Relaxed surfaces of ZnSiGa2As4 (I-42m)

Miller indices refer to the conventional cell with roughly a = 5.6 Å, c = 11.1 Å. A slab's termination, or an adsorbate's site, needn't be the most stable one. Unless it was free, the lattice is the bulk crystal's, which may come from another functional.

A (102) slab with N added as an adsorbate (16 As, 8 Ga, 1 N, 4 Si and 4 Zn atoms, net moment 1 μB), relaxed in RPBE with the first 16 atoms held:
33
Lattice="5.7659 0 0 0 16.1954 0 0 0 20.1311" pbc="T T F"
As 4.237 2.059 5.451
As 4.403 6.171 5.487
As 4.407 9.997 5.57
As 4.176 14.122 5.605
Zn 5.472 0.022 6.175
Ga 5.469 4.011 6.242
Si 5.488 8.036 6.328
Ga 5.511 12.161 6.282
Ga 3.139 1.959 7.693
Zn 3.02 6.015 7.668
Ga 2.95 10.112 7.657
Si 3.059 14.169 7.706
As 1.517 8.051 7.843
As 1.628 16.116 7.781
As 1.555 3.981 7.905
As 1.622 12.207 7.88
As 4.532 5.914 9.731
As 4.522 10 9.743
As 4.372 14.227 9.728
As 4.497 2.043 9.819
Ga 0.234 0.033 9.904
Si 0.184 3.963 9.906
Ga 0.175 7.954 9.997
Zn 0.058 12.218 10.032
Ga 2.679 5.835 11.33
Zn 2.596 2.003 11.392
Si 2.865 9.694 11.368
Ga 2.587 14.508 11.429
As 1.265 3.985 12.029
N 2.364 11.114 11.974
As 1.585 7.889 12.115
As 1.235 0.129 12.191
As 1.287 12.504 12.226

A (102) slab with N added as an adsorbate (16 As, 8 Ga, 1 N, 4 Si and 4 Zn atoms, net moment 1 μB), relaxed in RPBE with the first 16 atoms held:
33
Lattice="5.7659 0 0 0 16.1954 0 0 0 20.1311" pbc="T T F"
As 4.237 2.059 5.451
As 4.403 6.171 5.487
As 4.407 9.997 5.57
As 4.176 14.122 5.605
Zn 5.472 0.022 6.175
Ga 5.469 4.011 6.242
Si 5.488 8.036 6.328
Ga 5.511 12.161 6.282
Ga 3.139 1.959 7.693
Zn 3.02 6.015 7.668
Ga 2.95 10.112 7.657
Si 3.059 14.169 7.706
As 1.517 8.051 7.843
As 1.628 16.116 7.781
As 1.555 3.981 7.905
As 1.622 12.207 7.88
As 4.511 5.938 9.74
As 4.383 14.132 9.716
As 4.377 10.075 9.797
As 4.543 2.038 9.898
Si 0.203 3.987 9.922
Zn 0.107 12.116 9.943
Ga 0.21 16.122 9.9
Ga 0.069 8.031 9.986
Ga 2.635 6.054 11.329
Si 2.589 10.116 11.321
Ga 2.541 14.027 11.375
N 1.252 15.494 11.374
Zn 2.8 2.207 11.713
As 1.273 4.139 12.046
As 1.524 8.159 12.089
As 1.445 11.94 12.153
As 2.296 16.183 12.767

A (102) slab with N added as an adsorbate (16 As, 8 Ga, 1 N, 4 Si and 4 Zn atoms, net moment 1 μB), relaxed in RPBE with the first 16 atoms held:
33
Lattice="5.7659 0 0 0 16.1954 0 0 0 20.1311" pbc="T T F"
As 4.237 2.059 5.451
As 4.403 6.171 5.487
As 4.407 9.997 5.57
As 4.176 14.122 5.605
Zn 5.472 0.022 6.175
Ga 5.469 4.011 6.242
Si 5.488 8.036 6.328
Ga 5.511 12.161 6.282
Ga 3.139 1.959 7.693
Zn 3.02 6.015 7.668
Ga 2.95 10.112 7.657
Si 3.059 14.169 7.706
As 1.517 8.051 7.843
As 1.628 16.116 7.781
As 1.555 3.981 7.905
As 1.622 12.207 7.88
As 4.604 5.967 9.713
As 4.384 13.891 9.7
As 4.408 10.046 9.783
Ga 0.132 15.848 9.889
As 4.249 1.555 9.965
Ga 0.128 8.039 9.98
Zn 0.213 11.973 9.984
Si 0.44 4.185 10.101
N 5.675 2.588 10.397
Si 2.633 10.118 11.321
Zn 1.879 1.97 11.372
Ga 2.891 6.16 11.432
Ga 2.568 14.04 11.386
As 1.57 8.184 12.085
As 1.211 15.912 12.131
As 1.553 4.319 12.198
As 1.522 11.939 12.206

A (102) slab with N added as an adsorbate (16 As, 8 Ga, 1 N, 4 Si and 4 Zn atoms, net moment 1 μB), relaxed in RPBE with the first 16 atoms held:
33
Lattice="5.7659 0 0 0 16.1954 0 0 0 20.1311" pbc="T T F"
As 4.237 2.059 5.451
As 4.403 6.171 5.487
As 4.407 9.997 5.57
As 4.176 14.122 5.605
Zn 5.472 0.022 6.175
Ga 5.469 4.011 6.242
Si 5.488 8.036 6.328
Ga 5.511 12.161 6.282
Ga 3.139 1.959 7.693
Zn 3.02 6.015 7.668
Ga 2.95 10.112 7.657
Si 3.059 14.169 7.706
As 1.517 8.051 7.843
As 1.628 16.116 7.781
As 1.555 3.981 7.905
As 1.622 12.207 7.88
As 4.518 5.917 9.735
As 4.387 14.184 9.742
As 4.487 2.043 9.83
Ga 0.194 0.011 9.912
Si 0.175 3.959 9.907
As 4.405 10.088 9.858
Ga 0.091 8.02 9.992
Zn 0.196 12.194 10.018
Ga 2.644 5.825 11.312
Ga 2.421 14.374 11.273
Zn 2.58 1.943 11.426
N 1.615 12.624 11.389
Si 2.844 9.733 11.615
As 1.261 3.96 12.023
As 1.532 7.883 12.112
As 1.248 0.032 12.197
As 2.111 11.641 12.824

A (102) slab (16 As, 8 Ga, 4 Si and 4 Zn atoms), relaxed in RPBE with the first 16 atoms held:
32
Lattice="5.7659 0 0 0 16.1954 0 0 0 20.1311" pbc="T T F"
As 4.237 2.059 5.451
As 4.403 6.171 5.487
As 4.407 9.997 5.57
As 4.176 14.122 5.605
Zn 5.472 0.022 6.175
Ga 5.469 4.011 6.242
Si 5.488 8.036 6.328
Ga 5.511 12.161 6.282
Ga 3.139 1.959 7.693
Zn 3.02 6.015 7.668
Ga 2.95 10.112 7.657
Si 3.059 14.169 7.706
As 1.517 8.051 7.843
As 1.628 16.116 7.781
As 1.555 3.981 7.905
As 1.622 12.207 7.88
As 4.508 5.933 9.747
As 4.438 14.151 9.719
As 4.398 10.079 9.789
As 4.505 2.028 9.858
Si 0.175 3.969 9.918
Ga 0.248 16.183 9.934
Ga 0.071 8.024 9.971
Zn 0.133 12.117 9.961
Ga 2.63 5.981 11.345
Si 2.61 10.095 11.306
Ga 2.585 14.116 11.379
Zn 2.57 1.921 11.462
As 1.285 4.026 12.02
As 1.527 8.138 12.065
As 1.527 11.961 12.141
As 1.348 16.066 12.171
